Relaxed structures: amorphous Hf82Zr18 oxynitride with 18% N

A learned potential made each cell by melting and quenching, and DFT then relaxed it at 0 K.

A cell of the glass, with its volume free (Hf30N12O54Zr6), relaxed in r2SCAN+rVV10:
102
Lattice="10.924 0 0 0 10.924 0 0 0 10.924" pbc="T T T"
Zr 7.435 5.407 0.023
Hf 9.063 1.652 0.079
O 4.968 9.686 0.223
O 7.038 1.288 0.261
Hf 1.176 1.429 0.427
Zr 3.334 4.326 0.407
Hf 10.759 4.485 0.419
Hf 4.821 7.631 0.435
O 4.562 2.656 0.543
O 1.614 3.359 0.722
N 1.465 5.994 0.739
O 2.69 0.116 0.932
Hf 10.257 8.993 0.935
O 10.474 0.208 1.034
N 8.031 9.391 0.969
O 9.181 5.571 1.212
Hf 6.378 10.567 1.334
N 6.682 4.289 1.627
O 6.41 6.912 1.598
N 9.717 2.788 1.772
O 1.168 8.803 2.124
O 4.064 4.72 2.285
Hf 1.923 6.996 2.435
N 3.921 7.486 2.443
O 1.236 1.488 2.532
Hf 5.242 2.814 2.486
O 9.742 7.934 2.624
Hf 7.692 8.141 2.731
O 6.305 1.132 2.76
Zr 8.416 4.17 2.817
Hf 1.887 10.536 2.832
N 6.044 9.446 3.026
Hf 5.657 5.738 3.093
Hf 10.188 1.497 3.302
O 7.858 6.171 3.499
O 8.745 0.087 3.55
O 3.671 2.459 3.612
O 10.068 4.876 3.964
O 3.353 10.294 4.034
O 6.217 3.946 4.101
O 0.309 10.637 4.13
O 1.044 6.639 4.155
Hf 4.443 8.636 4.16
O 8.688 2.738 4.376
Hf 6.838 10.833 4.419
Hf 9.707 6.782 4.475
O 5.674 7.016 4.705
N 8.103 8.719 4.744
O 0.372 2.341 4.84
Hf 2.415 2.428 5.08
O 5.7 1.326 5.331
Hf 9.713 9.994 5.292
O 10.631 8.226 5.615
Hf 10.125 3.753 5.676
O 3.156 7.946 5.724
Hf 6.674 3.014 5.91
O 5.582 9.6 5.91
O 8.094 0.328 5.983
O 2.298 4.109 6.032
O 8.445 6.39 6.127
Hf 1.328 7.022 6.19
Hf 6.997 7.736 6.202
O 3.186 1.342 6.49
N 10.85 5.572 6.599
O 8.426 3.55 6.83
O 5.368 4.173 6.791
Hf 4.776 0.42 7.094
O 10.146 10.608 7.218
O 0.024 3.052 7.487
O 5.465 6.995 7.602
Hf 3.767 7.983 7.647
O 6.299 1.743 7.667
O 8.213 8.426 7.751
Hf 1.542 4.357 7.922
O 3.541 9.926 7.942
Hf 8.215 0.389 7.959
N 2.651 6.253 7.972
Zr 9.674 6.871 7.963
N 0.701 8.07 7.974
Zr 4.722 5.122 8.365
Hf 9.382 3.787 8.672
O 6.749 10.31 8.819
O 8.395 5.589 8.867
Hf 0.092 9.834 8.898
O 8.269 2.052 9.051
O 3.176 3.881 9.133
O 4.409 0.919 9.254
N 0.137 5.231 9.354
O 1.474 0.368 9.521
O 6.111 4.156 9.566
Zr 5.936 2.153 9.725
O 9.271 10.694 9.684
Hf 1.396 7.067 9.751
O 3.394 8.163 9.814
Hf 7.833 8.829 9.806
N 9.794 8.062 10.005
Hf 3.226 10.288 9.998
O 10.723 2.473 10.132
O 6.573 7.338 10.17
O 4.36 5.876 10.507
O 8.714 3.769 10.592
O 1.152 9.015 10.552

A cell of the glass, with its volume free (Hf29N12O54Zr7), relaxed in r2SCAN+rVV10:
102
Lattice="10.9647 0 0 0 10.9647 0 0 0 10.9647" pbc="T T T"
O 10.113 8.114 0.011
O 4.565 10.681 0.271
O 5.501 8.315 0.365
N 7.397 0.111 0.625
O 4.96 2.289 0.639
O 1.085 3.62 0.607
Zr 8.594 9.305 0.623
O 10.179 10.707 0.582
Zr 0.324 1.634 0.738
O 9.388 5.166 0.91
O 6.15 5.107 1.08
O 9.18 2.248 1.185
Hf 3.642 9.017 1.274
O 2.368 1.374 1.423
Hf 7.923 3.907 1.434
Hf 0.255 5.278 1.566
N 1.592 9.189 1.69
Hf 5.702 0.753 1.775
Hf 6.034 6.963 1.793
O 7.636 8.185 1.997
O 4.131 7.346 2.347
O 7.074 2.184 2.46
Hf 8.756 0.785 2.674
O 0.005 6.942 2.68
N 4.3 10.35 2.733
O 10.798 1.277 2.845
O 9.416 9.745 3.02
Hf 2.775 0.812 3.257
O 2.42 5.257 3.304
Hf 0.369 8.948 3.338
O 10.755 4.323 3.371
O 6.995 10.718 3.427
O 7.778 4.314 3.528
O 4.817 1.627 3.67
O 6.653 6.812 3.769
Hf 7.815 8.662 4.049
Hf 3.176 6.953 4.091
O 1.671 10.371 4.097
N 1.91 2.323 4.351
Zr 6.602 2.622 4.448
O 8.753 1.706 4.516
Zr 10.816 2.563 4.46
O 5.145 4.085 4.628
Hf 0.032 6.06 4.568
O 9.156 7.175 4.639
Hf 5.24 10.484 4.617
N 1.414 7.637 4.736
Zr 2.981 3.893 4.754
O 3.842 8.738 4.927
Hf 7.832 5.618 5.046
N 6.311 8.97 5.35
O 10.894 9.384 5.522
O 1.323 4.791 5.678
O 3.564 0.12 5.839
O 3.987 6.102 5.76
O 9.702 4.977 5.853
Hf 2.062 9.481 5.895
N 6.159 1.129 6.061
O 7.165 3.928 6.179
O 10.808 2.33 6.52
Hf 5.017 7.879 6.461
Hf 5.319 4.718 6.618
O 3.791 3.24 6.692
N 6.591 6.429 6.737
N 8.335 9.541 6.887
Hf 7.93 0.571 7.13
Hf 4.418 1.376 7.078
Hf 0.154 4.245 7.247
O 3.089 8.221 7.354
Hf 10.309 9.335 7.372
O 1.208 10.604 7.376
O 9.673 7.399 7.712
Hf 7.651 7.829 7.999
O 8.377 2.373 8.124
O 5.672 8.64 8.235
O 9.738 0.128 8.368
Hf 0.46 1.238 8.393
O 1.352 3.103 8.429
O 1.193 5.769 8.354
O 5.758 4.124 8.506
Hf 7.853 4.255 8.606
O 4.336 0.455 8.828
O 9.887 4.635 8.79
O 7.011 0.405 8.893
Hf 2.533 7.296 9.027
O 0.642 8.332 8.976
O 8.059 6.256 9.325
Zr 10.224 6.591 9.521
O 3.473 3.042 9.8
O 7.745 8.916 9.792
Zr 5.892 9.906 9.823
O 10.306 2.07 9.946
Hf 1.976 4.451 9.862
N 3.661 5.672 9.859
N 1.433 0.491 10.139
Hf 8.35 1.553 10.138
O 2.813 8.778 10.337
N 7.365 3.375 10.42
Hf 5.138 4.079 10.432
Hf 3.362 1.194 10.518
O 0.968 6.127 10.808
Hf 0.819 9.465 10.775

A cell of the glass, with its volume free (Hf30N12O54Zr6), relaxed in r2SCAN+rVV10:
102
Lattice="10.889 0 0 0 10.889 0 0 0 10.889" pbc="T T T"
O 10.015 8.276 0.053
O 10.306 5.766 0.401
O 2.183 6.549 0.6
O 1.817 10.28 0.655
O 8.095 1.201 0.818
O 5.647 1.162 0.924
Hf 4.167 2.501 0.959
N 10.692 2.806 0.999
O 10.406 0.026 1.106
O 3.079 4.347 1.18
Hf 2.404 8.479 1.241
O 7.099 9.627 1.157
Hf 0.865 4.574 1.271
Hf 1.284 1.205 1.395
O 7.65 6.699 1.63
O 5.036 6.169 1.806
Hf 9.621 7.114 1.803
Hf 5.937 8.039 1.846
N 4.163 9.072 2.048
Hf 8.765 10.419 2.11
O 3.14 1.183 2.25
N 8.045 3.635 2.271
O 0.717 7.959 2.312
Hf 6.757 2.028 2.493
N 5.049 3.382 2.71
Zr 6.809 5.135 2.81
O 10.543 5.571 2.849
Hf 9.681 2.576 2.893
O 1.631 3.89 3.02
Hf 3.661 4.964 3.041
O 8.934 8.689 3.055
O 0.584 1.443 3.272
N 8.425 1.018 3.459
Hf 3.91 10.603 3.532
O 5.586 0.833 3.845
O 6.248 8.108 3.761
O 2.989 6.837 3.874
O 1.86 9.679 3.916
Hf 1.219 7.729 4.273
O 5.274 5.561 4.374
N 7.938 5.972 4.415
Hf 1.52 2.64 4.699
O 10.312 3.315 4.703
N 6.843 3.147 4.773
Zr 9.81 5.337 4.798
O 3.099 4.001 4.863
O 10.093 7.529 4.939
N 3.02 1.176 5.049
Hf 4.763 2.609 4.965
Hf 4.7 7.535 5
Hf 8.017 8.137 5.102
O 4.118 9.449 5.242
O 7.411 9.975 5.396
Hf 7.329 1.041 5.49
O 0.919 5.951 5.612
Hf 1.705 10.644 5.756
Hf 6.795 4.843 5.9
O 0.39 1.186 5.995
O 1.351 8.542 6.232
O 6.276 7.166 6.328
O 4.793 4.086 6.48
N 5.576 1.51 6.566
N 8.984 4.666 6.71
Hf 2.716 5.062 6.68
O 3.672 6.91 6.679
Hf 10.062 2.783 6.794
O 1.318 3.458 6.769
O 8.601 1.534 6.907
Zr 10.62 7.346 7.003
N 8.694 8.113 7.109
Hf 4.426 0.239 7.611
O 2.45 10.32 7.618
O 6.576 4.639 8.018
Hf 2.749 8.316 7.976
O 4.646 9.097 7.984
O 1.584 6.555 8.104
O 3.356 1.823 8.248
Hf 5.064 3.126 8.308
Hf 5.908 7.522 8.351
N 3.3 4.331 8.497
O 10.819 8.762 8.563
O 10.445 3.14 8.742
Hf 8.43 4.89 8.776
O 9.916 6.367 8.76
Zr 1.708 2.879 8.971
O 5.619 0.92 9.131
Hf 8.71 8.423 9.102
O 7.498 6.707 9.367
O 4.358 6.935 9.45
O 6.778 9.117 9.374
O 0.482 1.038 9.652
O 8.902 10.63 9.731
O 8.157 3.243 9.834
Zr 0.632 6.749 9.943
O 1.98 8.507 9.948
O 1.427 4.693 10.095
Zr 0.288 10.024 10.145
Hf 9.55 1.939 10.346
O 4.969 3.707 10.344
Hf 3.569 5.275 10.287
Hf 6.868 0.052 10.427
O 2.414 2.224 10.838

A cell of the glass, with its volume free (Hf29N12O54Zr7), relaxed in r2SCAN+rVV10:
102
Lattice="10.8748 0 0 0 10.8748 0 0 0 10.8748" pbc="T T T"
O 0.962 6.339 0.019
O 9.922 3.493 0.075
Hf 5.262 0.443 0.197
Hf 6.487 8.088 0.226
O 7.186 3.6 0.41
Hf 0.264 1.962 0.738
O 2.233 8.364 0.818
Zr 8.607 5.069 0.931
O 2.26 2.095 1.005
Hf 9.654 9.919 0.951
Hf 2.871 4.122 1.336
N 4.779 4.916 1.259
O 5.878 9.685 1.399
O 4.922 7.473 1.555
O 0.426 0.174 1.72
O 3.57 0.045 1.848
O 7.506 6.692 1.779
O 6.077 1.187 1.942
Hf 5.646 3.077 1.98
O 10.089 5.95 2.012
Hf 0.998 7.097 2.056
Zr 3.732 8.955 2.151
O 10.225 8.459 2.271
N 8.743 0.253 2.354
O 1.701 5.214 2.466
N 0.558 2.546 2.828
O 3.749 2.944 2.788
O 8.888 3.941 2.759
Hf 5.722 6.153 2.838
Hf 2.536 1.328 2.978
Hf 6.991 10.471 2.957
O 2.401 7.985 3.377
Hf 10.302 0.917 3.549
O 6.164 4.21 3.507
Zr 10.649 4.384 3.452
Hf 9.047 7.246 3.5
O 7.613 8.7 3.81
O 4.639 9.234 4.02
O 0.132 6.538 4.066
O 1.239 0.293 4.417
O 7.459 6.182 4.425
O 4.65 6.549 4.412
O 6.589 0.661 4.599
O 3.831 1.087 4.704
O 9.51 10.492 5.025
O 9.602 2.123 5.169
Hf 3.28 7.895 5.247
Hf 6.55 4.552 5.437
O 10.304 4.636 5.541
Hf 5.063 10.433 5.606
O 1.766 3.089 5.718
O 9.374 7.526 5.668
O 1.247 8.222 5.821
Hf 8.11 0.91 5.966
O 4.769 3.851 6.046
O 2.491 6.096 6.041
Zr 7.366 7.814 6.006
Hf 0.207 9.901 6.055
Hf 2.456 1.168 6.213
O 7.142 2.776 6.192
Zr 0.359 6.413 6.2
O 7.253 9.876 6.357
N 3.098 10.037 6.391
O 5.053 8.361 6.584
Hf 10.755 2.973 6.692
O 6.405 6.012 6.797
Hf 2.992 4.34 6.949
N 0.518 0.874 7.054
N 5.468 0.382 7.544
Hf 5.472 2.395 7.461
O 1.004 4.573 7.689
O 9.986 9.431 7.706
N 3.355 2.354 7.771
O 8.455 0.944 7.997
N 7.516 7.936 8.083
Zr 5.38 7.046 8.287
O 9.724 3.301 8.413
O 0.26 6.919 8.382
Hf 3.782 9.786 8.367
O 4.34 5.019 8.521
Zr 7.127 10.065 8.538
O 3.371 7.735 8.734
O 6.665 3.263 8.811
O 1.757 9.768 8.79
Hf 0.029 10.841 8.916
Hf 9.254 7.781 9.169
Hf 0.085 4.922 9.56
N 5.5 9.124 9.553
O 1.023 1.506 9.744
Hf 8.343 2.332 9.668
Hf 2.908 2.172 9.778
Hf 1.613 7.93 9.78
O 3.622 0.268 9.884
N 9.172 5.918 10.016
O 6.934 0.804 10.069
O 6.138 6.342 10.062
Hf 5.509 4.397 10.151
O 10.774 9.047 10.23
O 1.901 4.004 10.332
O 9.653 0.791 10.478
N 8.21 9.035 10.55
N 4.649 2.583 10.838

A cell of the glass, with its volume free (Hf30N12O54Zr6), relaxed in r2SCAN+rVV10:
102
Lattice="10.8716 0 0 0 10.8716 0 0 0 10.8716" pbc="T T T"
O 1.846 8.086 0.073
O 2.848 2.94 0.161
Hf 9.599 6.785 0.452
O 8.11 8.14 0.5
O 3.905 9.516 0.644
O 0.594 10.652 0.56
O 5.749 4.447 0.715
N 2.919 5.995 0.977
O 5.417 7.137 0.995
N 8.926 0.189 1.117
Hf 2.099 1.09 1.14
O 0.52 2.519 1.244
Hf 4.885 2.517 1.336
Zr 7.776 3.884 1.362
Hf 1.865 4.287 1.429
O 6.432 10.031 1.354
O 0.236 5.702 1.491
O 10.609 8.2 1.554
Hf 1.675 7.41 2.035
N 6.728 2.291 2.122
O 8.558 6.197 2.133
N 3.807 0.941 2.191
Hf 6.939 7.842 2.177
Hf 4.52 5.672 2.261
Hf 10.268 9.982 2.318
N 3.542 3.828 2.638
Hf 7.395 0.467 2.658
O 9.269 3.698 2.793
O 2.068 9.31 2.785
Hf 4.026 9.858 2.834
O 0.836 0.61 2.868
O 8.354 9.126 3.149
O 6.228 6.215 3.341
Hf 10.714 2.301 3.37
O 0.927 4.092 3.412
Hf 10.035 5.494 3.383
N 3.485 6.978 3.55
O 5.672 8.787 3.543
O 9.088 1.13 3.803
O 0.652 6.83 3.813
O 10.516 9.655 4.345
Hf 2.767 3.193 4.52
O 6.611 0.661 4.577
Hf 1.472 10.577 4.751
O 9.009 6.303 4.889
Hf 5.32 7.236 4.932
N 3.596 10.473 4.872
N 1.059 1.951 5.097
Zr 8.91 8.452 5.103
Hf 2.183 6.816 5.156
O 4.281 2.464 5.46
O 2.786 4.847 5.531
O 8.205 3.536 5.565
O 1.746 8.677 5.645
Hf 8.16 1.581 5.666
O 7.105 7.55 5.907
Hf 5.097 0.761 5.969
O 5.566 5.343 6.055
N 3.898 7.343 6.409
O 8.172 9.863 6.444
Hf 7.622 5.258 6.478
O 10.147 8.259 6.672
O 5.342 9.616 6.72
O 9.739 1.043 6.773
Hf 3.302 9.329 6.786
O 1.551 10.776 6.849
O 6.725 1.528 7.083
Hf 3.853 5.369 7.246
Hf 0.755 1.744 7.261
O 1.731 6.201 7.314
O 9.484 5.443 7.419
O 2.234 2.995 7.773
Zr 6.73 8.599 7.818
Hf 9.732 10.023 7.833
O 4.109 0.709 7.916
Zr 0.014 6.832 7.932
O 6.904 6.554 8.214
N 7.381 3.946 8.324
O 4.731 3.929 8.531
O 0.28 0.365 8.931
O 10.574 2.831 8.872
O 0.106 8.648 8.948
O 8.443 8.874 8.918
O 3.192 9.118 8.869
Hf 7.051 1.903 9.08
Hf 3.582 2.385 9.087
O 4.329 6.235 9.104
O 6.513 10.692 9.072
Hf 9.245 4.309 9.176
O 8.706 0.534 9.284
Hf 6.182 5.212 9.505
O 5.603 8.608 9.627
O 10.517 5.924 9.739
Hf 1.486 9.731 9.836
Hf 4.651 10.502 9.804
O 2.709 0.604 10.097
N 5.322 1.735 10.269
Zr 10.077 1.436 10.504
Zr 3.872 7.58 10.533
N 8.504 2.828 10.63
O 8.073 5.434 10.583
Hf 7.73 9.945 10.602

A cell of the glass, with its volume free (Hf30N12O56Zr7), relaxed in r2SCAN+rVV10:
105
Lattice="11.0361 0 0 0 11.0361 0 0 0 11.0361" pbc="T T T"
Hf 6.298 4.075 0.029
O 1.968 8.969 0.227
O 7.779 10.986 0.186
O 10.441 6.606 0.423
N 5.532 8.611 0.446
Hf 3.903 9.951 0.377
N 0.175 0.926 0.571
O 8.236 4.643 0.72
Hf 7.501 8.938 0.737
Zr 1.571 6.99 0.767
O 5.331 5.532 1.027
O 10.789 3.465 1.062
Hf 9.497 0.055 1.264
Zr 6.382 1.157 1.452
N 5.083 2.934 1.539
Hf 3.581 4.59 1.567
O 8.419 1.833 1.82
O 2.485 2.867 1.941
N 3.2 6.915 2.021
O 7.545 7.378 1.979
O 9.55 9.041 1.954
Zr 5.366 7.203 2.162
O 4.541 10.988 2.186
Hf 0.828 1.859 2.273
Hf 9.183 3.579 2.311
Hf 9.583 6.983 2.432
N 7.299 10.318 2.541
O 0.583 6.609 2.616
O 2.117 0.546 3.053
Hf 3.86 1.785 3.13
O 10.212 0.231 3.241
O 8.798 5.303 3.335
O 3.416 4.85 3.517
O 10.694 2.835 3.588
O 5.902 1.441 3.65
O 4.868 8.554 3.684
Hf 8.76 9.721 3.83
O 6.108 6.251 3.9
Hf 2.233 6.726 3.909
Hf 5.691 10.387 3.938
O 9.352 7.78 4.313
O 1.564 8.566 4.28
O 8.232 2.965 4.437
Hf 1.932 10.404 4.745
O 3.236 2.407 4.916
Hf 7.326 4.938 4.851
O 3.858 10.849 4.929
Hf 10.004 1.567 5.037
O 5.631 3.782 4.998
O 7.086 9.108 4.971
O 8.433 0.246 5.116
O 1.484 5.194 5.12
Hf 5.489 7.592 5.448
Hf 6.759 2.104 5.539
Zr 3.408 4.278 5.541
O 3.646 6.788 5.511
N 0.632 0.626 5.691
O 5.916 0.281 5.893
O 9.425 5.087 6.282
O 0.155 7.126 6.289
Hf 9.137 7.096 6.279
N 7.034 6.434 6.37
O 10.514 2.81 6.708
O 2.546 9.638 6.694
O 7.202 3.749 6.8
Hf 0.468 5.055 6.85
Hf 7.446 10.233 6.797
O 9.127 9.059 6.935
N 5.546 8.985 7.081
Hf 4.278 10.659 7.082
Hf 1.325 1.758 7.247
N 2.012 3.703 7.203
N 7.976 1.346 7.339
O 4.359 4.76 7.347
Zr 1.525 7.999 7.394
Hf 8.872 3.19 7.873
Hf 6.189 5.257 7.863
O 3.075 1.06 7.954
N 1.741 6.211 8.259
O 5.493 0.959 8.388
O 9.478 6.842 8.372
O 0.424 9.061 8.712
O 0.459 0.979 8.898
Hf 2.883 4.636 8.887
N 7.478 9.813 8.902
Hf 9.346 8.788 9.011
O 10.387 4.309 9.076
O 5.523 6.608 9.131
Hf 5.718 8.553 9.125
O 7.566 4.58 9.242
Hf 7.368 0.862 9.347
O 4.021 9.567 9.29
O 9.163 2.079 9.592
Zr 4.03 1.672 9.715
O 4.704 3.735 9.72
O 2.044 2.946 9.789
Zr 9.197 5.718 10.145
Hf 0.044 2.6 10.24
Hf 0.906 10.493 10.198
O 8.195 7.629 10.336
O 9.998 9.886 10.608
O 2.682 0.422 10.691
O 6.818 2.242 10.699
O 5.222 0.39 10.846
O 2.441 5.337 10.993
